Relaxed point defects in NbSnNi (F-43m)

Each is one defect in a periodic cell, named by the atoms that it adds and removes. Nearby atoms may have rearranged, and its site needn't be the most stable one. Unless it was free, the lattice is the bulk crystal's, which may come from another functional.

One interstitial H atom (HNb16Ni16Sn16), relaxed in r2SCAN with the lattice free:
49
Lattice="6.019 -5.9795 -6.019 5.9563 5.9795 5.9563 5.9563 -5.9795 5.9563" pbc="T T T"
Sn 6.01 -5.977 -3.168
Nb 6.011 -3.005 -3.012
Ni 7.495 -7.46 -1.597
Ni 7.439 -1.54 -1.491
Nb 9.001 -8.966 -0.07
Nb 6.013 -5.992 -0.13
Sn 9.01 -5.981 -0.079
Nb 3.014 -3.005 -0.063
Nb 9.036 -2.954 -0.105
Sn 5.987 -3.006 -0.023
Nb 5.92 -0.012 -0.037
Sn 8.834 0.018 0.096
Ni 10.528 -7.46 1.435
Ni 7.57 -4.44 1.361
Ni 4.453 -1.481 1.445
Ni 10.422 -1.54 1.492
Ni 7.411 1.54 1.519
Sn 6.146 -5.961 2.784
Sn 8.994 -8.986 2.903
Nb 9.061 -5.992 2.917
Sn 12.099 -5.977 2.921
Sn 8.954 -3.006 2.944
Nb 11.943 -3.005 2.92
Nb 2.979 0.024 2.948
Nb 5.98 -2.987 2.951
Sn 5.971 -0.001 2.96
Nb 8.967 -0.012 3.011
Ni 7.542 -7.519 4.371
Ni 10.468 -4.519 4.418
Ni 4.481 -4.214 4.45
Ni 4.481 1.483 4.45
Ni 10.468 1.461 4.418
Ni 7.486 -1.481 4.478
Sn 8.838 -5.977 5.916
Nb 8.994 -3.005 5.917
Sn 11.983 -3.006 5.893
Sn 6.015 -2.99 5.984
Nb 5.983 0.024 5.951
Sn 8.971 0.003 6.048
Sn 5.982 3.01 5.951
Ni 10.515 -1.54 7.345
Ni 7.437 1.527 7.406
Ni 7.481 -4.452 7.45
Sn 8.936 -2.97 8.905
Nb 11.901 -2.954 8.942
Sn 8.903 2.989 8.872
Nb 9.281 -0.123 9.25
H 10.437 -1.066 10.406
Nb 11.593 -0.123 11.562
